Relaxed surfaces of KTaS5 (P21/c)

Miller indices refer to the conventional cell with roughly a = 15.0 Å, b = 6.4 Å, c = 15.6 Å, beta = 120.8°. A slab's termination, or an adsorbate's site, needn't be the most stable one. Unless it was free, the lattice is the bulk crystal's, which may come from another functional.

A (100) slab (8 K, 40 S and 8 Ta atoms), relaxed in r2SCAN with the first 18 atoms held:
56
Lattice="6.4679 0 0 0 15.609 0 0 0 27.5979" pbc="T T F"
S 5.844 6.542 11.255
S 3.858 14.346 11.255
S 4.728 4.958 11.97
S 4.974 12.763 11.97
S 2.186 2.91 12.132
S 1.048 10.715 12.132
K 2.333 7.637 12.473
K 0.901 15.442 12.473
S 1.403 4.514 13.208
S 1.831 12.318 13.208
S 4.926 0.661 14.432
S 4.776 8.466 14.432
K 4.117 3.774 15.133
K 5.585 11.579 15.133
S 5.52 6.829 15.474
S 4.182 14.634 15.474
S 1.636 1.054 15.645
S 1.598 8.858 15.645
S 4.656 3.241 7.799
S 5.046 11.046 7.799
K 5.667 0.158 8.697
K 4.035 7.963 8.697
S 5.426 4.859 8.843
S 4.276 12.664 8.843
S 1.502 2.855 9.004
S 1.732 10.659 9.004
S 2.59 1.247 9.726
S 0.644 9.051 9.726
Ta 3.661 3.524 10.01
S 2.259 5.576 9.959
Ta 6.041 11.329 10.01
S 0.975 13.381 9.959
Ta 0.427 4.269 10.972
Ta 2.807 12.073 10.972
S 5.491 2.225 11.051
S 4.21 10.03 11.051
S 0.538 2.633 16.388
S 2.696 10.437 16.388
S 2.349 6.125 16.572
S 0.885 13.93 16.572
Ta 5.946 0.369 16.658
Ta 3.756 8.173 16.658
Ta 0.513 7.424 17.605
Ta 2.721 15.228 17.605
S 4.114 1.678 17.66
S 5.588 9.482 17.66
S 5.891 5.15 17.887
S 3.811 12.954 17.887
S 4.823 6.764 18.618
S 4.879 14.569 18.618
S 0.959 0.953 18.778
S 2.275 8.758 18.778
K 2.415 4.054 18.94
K 0.819 11.859 18.94
S 1.502 7.138 19.82
S 1.732 14.942 19.82

A (001) slab (8 K, 40 S and 8 Ta atoms), relaxed in r2SCAN:
56
Lattice="6.4679 0 0 0 15.382 0 0 0 27.5705" pbc="T T F"
S 2.786 10.757 7.734
S 4.803 8.006 8.195
K 1.007 13.55 8.236
S 1.633 9.268 8.566
S 5.367 1.316 8.756
S 2.212 2.624 8.843
S 5.848 4.185 8.751
K 2.34 5.92 8.855
S 5.626 11.228 9.279
S 4.61 14.881 9.472
Ta 3.809 9.632 9.719
S 5.555 7.872 10.132
S 4.696 3.924 10.444
Ta 3.629 1.497 10.538
Ta 0.394 2.702 10.486
S 2.329 11.694 10.504
S 1.461 0.287 10.574
Ta 0.55 9.958 10.879
S 2.399 8.359 11.343
S 1.348 4.67 11.611
S 4.862 10.365 12.032
S 5.455 1.584 12.19
S 2.16 2.871 12.272
S 2.595 15.363 12.272
S 1.549 11.592 12.425
K 5.589 13.762 12.521
S 5.964 8.839 12.87
K 4.162 6.041 12.955
K 2.306 9.341 14.616
S 0.504 6.544 14.7
K 0.879 1.62 15.049
S 4.919 3.79 15.146
S 3.872 0.019 15.298
S 4.308 12.511 15.299
S 1.013 13.798 15.38
S 1.606 5.017 15.538
S 5.12 10.712 15.96
S 4.069 7.023 16.228
Ta 5.918 5.424 16.691
Ta 2.839 13.885 17.032
S 5.007 15.095 16.997
S 4.138 3.688 17.066
S 1.772 11.458 17.126
Ta 6.073 12.68 17.085
S 0.913 7.51 17.439
Ta 2.658 5.75 17.851
S 1.858 0.501 18.098
S 0.842 4.154 18.292
K 4.128 9.462 18.715
S 4.256 12.758 18.728
S 0.62 11.197 18.819
S 1.101 14.066 18.814
S 4.835 6.114 19.005
K 5.461 1.832 19.334
S 1.665 7.376 19.376
S 3.682 4.625 19.836

A (100) slab (16 K, 80 S and 16 Ta atoms), relaxed in r2SCAN with the first 36 atoms held:
112
Lattice="12.9358 0 0 0 15.609 0 0 0 28.8218" pbc="T T F"
K 0.883 4.03 12.465
K 7.351 4.03 12.465
K 2.351 11.835 12.465
K 8.819 11.835 12.465
S 1.692 7.143 13.166
S 8.16 7.143 13.166
S 1.542 14.948 13.166
S 8.01 14.948 13.166
S 4.637 3.291 14.39
S 11.105 3.291 14.39
S 5.065 11.095 14.39
S 11.533 11.095 14.39
K 5.567 0.167 15.124
K 12.035 0.167 15.124
K 4.135 7.972 15.124
K 10.603 7.972 15.124
S 5.42 4.894 15.466
S 11.888 4.894 15.466
S 4.282 12.699 15.466
S 10.75 12.699 15.466
S 1.494 2.846 15.628
S 7.962 2.846 15.628
S 1.74 10.651 15.628
S 8.208 10.651 15.628
S 2.61 1.263 16.343
S 9.078 1.263 16.343
S 0.624 9.067 16.343
S 7.092 9.067 16.343
Ta 3.662 3.533 16.624
Ta 10.13 3.533 16.624
S 2.26 5.579 16.573
S 8.728 5.579 16.573
Ta 6.04 11.338 16.624
Ta 12.508 11.338 16.624
S 0.974 13.384 16.573
S 7.442 13.384 16.573
S 11.181 0.63 7.74
S 11.457 8.434 7.74
K 12.13 3.772 8.615
K 10.507 11.577 8.615
K 5.528 3.995 8.714
S 4.316 7.234 8.705
K 4.174 11.799 8.714
S 5.386 15.038 8.705
S 1.758 0.867 8.836
S 10.684 6.826 8.805
S 7.944 8.671 8.836
S 11.954 14.631 8.805
S 8.021 1.132 8.99
S 1.681 8.936 8.99
S 2.804 2.538 9.496
S 6.898 10.343 9.496
S 9.179 2.676 9.742
S 0.522 10.481 9.742
S 0.94 6.161 9.883
S 8.761 13.965 9.883
Ta 10.189 0.389 9.957
S 7.348 6.075 10.037
Ta 12.448 8.193 9.957
S 2.354 13.879 10.037
Ta 3.795 0.344 10.081
Ta 5.907 8.149 10.081
S 12.118 1.676 10.92
Ta 9.183 7.407 10.919
Ta 2.762 7.455 10.919
S 10.52 9.48 10.92
Ta 0.519 15.211 10.919
Ta 6.939 15.259 10.919
S 5.569 1.721 11.112
S 4.133 9.526 11.112
S 10.277 5.177 11.22
S 12.36 12.981 11.22
S 3.759 5.152 11.251
S 5.943 12.957 11.251
S 11.371 6.777 11.93
S 11.267 14.582 11.93
S 4.854 6.727 12.004
S 4.847 14.531 12.004
S 2.266 0.967 12.149
S 8.734 0.967 12.104
S 0.968 8.771 12.104
S 7.435 8.772 12.149
S 5.5 2.189 17.575
S 11.948 2.224 17.624
Ta 6.91 4.232 17.596
Ta 0.429 4.271 17.596
S 4.201 9.994 17.575
S 10.69 10.029 17.624
Ta 2.791 12.037 17.596
Ta 9.273 12.075 17.596
S 12.301 6.549 17.896
S 10.336 14.353 17.896
S 5.661 6.549 18.071
S 4.041 14.353 18.071
S 4.714 4.741 18.635
S 11.205 4.935 18.597
S 4.988 12.545 18.635
S 11.433 12.74 18.597
S 2.158 2.903 18.738
S 7.544 10.707 18.738
S 8.648 2.947 18.769
S 1.054 10.752 18.769
K 9.1 7.64 19.001
K 0.602 15.445 19.001
K 2.612 7.612 19.061
K 7.09 15.417 19.061
S 1.42 4.519 19.805
S 7.875 4.594 19.79
S 6.062 7.511 19.771
S 8.282 12.324 19.805
S 1.826 12.398 19.79
S 3.64 15.315 19.771

A (10-1) slab (8 K, 40 S and 8 Ta atoms), relaxed in r2SCAN:
56
Lattice="6.4679 0 0 0 15.3936 0 0 0 27.6051" pbc="T T F"
S 0.625 4.969 7.793
K 2.357 2.156 8.236
S 5.09 7.726 8.371
S 1.786 6.415 8.687
K 2.329 9.762 8.676
S 6.018 11.511 8.685
S 2.412 13.061 8.801
S 5.56 14.366 8.769
S 4.263 4.448 9.338
S 4.875 0.773 9.57
Ta 6.079 6.037 9.816
S 4.341 7.765 10.319
S 4.891 11.718 10.399
Ta 0.587 12.956 10.441
S 1.083 3.938 10.54
Ta 3.818 14.142 10.541
S 1.657 15.366 10.557
Ta 2.86 5.654 10.984
S 1.031 7.254 11.466
S 1.592 10.952 11.481
S 5.025 5.233 12.116
S 2.35 12.735 12.228
S 5.651 14.031 12.185
S 2.752 0.233 12.286
S 1.891 3.96 12.458
K 5.599 1.886 12.627
S 3.898 6.706 13.022
K 5.541 9.613 12.984
K 0.927 6.237 14.621
S 2.57 9.145 14.583
K 0.869 13.965 14.978
S 4.577 11.89 15.147
S 3.716 0.223 15.319
S 0.817 1.82 15.42
S 4.118 3.116 15.377
S 1.443 10.617 15.489
S 4.876 4.898 16.124
S 5.437 8.597 16.139
Ta 3.608 10.197 16.621
S 4.811 0.484 17.048
Ta 2.65 1.708 17.064
S 5.385 11.912 17.065
Ta 5.881 2.895 17.165
S 1.577 4.133 17.206
S 2.127 8.086 17.286
Ta 0.389 9.814 17.789
S 1.592 15.078 18.035
S 2.205 11.403 18.267
S 0.908 1.485 18.836
S 4.056 2.79 18.804
S 0.45 4.34 18.92
K 4.139 6.089 18.929
S 4.682 9.436 18.918
S 1.378 8.124 19.234
K 4.111 13.695 19.369
S 5.843 10.881 19.812

A (101) slab (16 K, 80 S and 16 Ta atoms), relaxed in r2SCAN with the first 81 atoms held:
112
Lattice="6.4679 0 0 0 26.8985 0 0 0 35.6827" pbc="T T F"
S 0.974 24.701 12.398
S 5.52 8.397 12.729
S 1.74 21.857 12.924
S 3.858 26.175 13.048
Ta 3.76 10.15 13.098
S 5.598 11.779 13.326
K 0.883 14.538 13.436
Ta 6.04 22.946 13.452
K 0.901 0.83 13.568
K 4.135 19.278 13.807
K 4.117 5.571 13.938
Ta 2.806 24.061 13.923
S 2.365 8.329 14.049
Ta 0.526 9.958 14.277
S 0.624 20.832 14.326
S 4.974 25.15 14.451
S 2.286 11.712 14.646
S 4.926 2.517 14.864
S 4.208 22.306 14.976
S 4.831 9.862 15.498
S 4.637 14.843 15.476
S 0.538 5.199 15.603
S 5.93 8.12 15.62
S 5.42 16.769 15.621
S 1.048 23.448 15.602
S 1.636 3.456 15.725
S 1.831 25.374 15.747
S 2.26 17.911 16.246
S 1.542 10.802 16.359
S 4.182 1.607 16.577
S 1.494 15.067 16.772
Ta 5.942 3.36 16.946
S 5.844 19.385 16.896
S 4.103 4.989 17.174
K 2.351 7.748 17.284
Ta 3.662 16.156 17.3
K 2.333 20.939 17.416
K 5.567 12.488 17.655
Ta 0.428 17.271 17.771
K 5.585 25.679 17.786
S 0.869 1.539 17.897
Ta 2.708 3.168 18.125
S 2.61 14.042 18.174
S 4.728 18.36 18.299
S 0.948 4.922 18.494
S 4.776 22.625 18.711
S 5.494 15.516 18.824
S 4.87 3.072 19.345
S 5.065 8.053 19.324
S 2.186 16.658 19.449
S 3.772 1.33 19.468
S 4.282 9.979 19.469
S 2.696 25.307 19.451
S 1.403 18.584 19.595
S 1.598 23.565 19.573
S 0.974 11.121 20.094
S 1.692 4.012 20.207
S 5.52 21.715 20.425
S 1.74 8.277 20.62
S 3.858 12.595 20.744
Ta 3.76 23.469 20.794
S 5.598 25.098 21.021
K 0.883 0.958 21.132
Ta 6.04 9.366 21.148
K 0.901 14.149 21.264
K 4.135 5.698 21.502
Ta 2.806 10.481 21.619
K 4.117 18.889 21.634
S 2.365 21.648 21.745
S 0.624 7.252 22.022
Ta 0.526 23.277 21.973
S 4.974 11.57 22.147
S 2.286 25.03 22.341
S 4.926 15.835 22.559
S 4.208 8.726 22.672
S 4.831 23.181 23.193
S 1.048 9.868 23.297
S 0.538 18.517 23.299
S 5.93 21.438 23.315
S 1.831 11.794 23.443
S 1.636 16.775 23.421
S 4.641 1.514 7.904
S 5.384 3.446 8.037
S 2.221 4.607 8.689
S 1.479 1.76 9.103
S 5.858 6.043 9.31
Ta 3.631 2.83 9.682
K 2.336 7.437 10.121
K 5.688 26.207 10.085
Ta 0.402 3.924 10.17
S 2.557 0.668 10.501
S 4.706 5.046 10.699
S 4.785 9.347 11.033
S 5.459 2.183 11.244
S 5.059 21.616 11.646
S 2.729 12.014 11.764
S 4.278 23.535 11.775
S 2.166 3.267 11.856
S 1.595 10.3 11.885
S 1.355 5.171 12.084
S 1.507 24.132 24.043
S 4.159 14.919 24.252
Ta 5.945 16.654 24.652
S 4.11 18.286 24.9
K 2.362 20.895 24.872
K 5.529 12.348 25.349
S 0.877 14.817 25.541
Ta 2.695 16.46 25.85
S 0.925 18.194 26.224
S 4.862 16.29 27.032
S 3.734 14.568 27.116
S 1.703 17.256 27.897
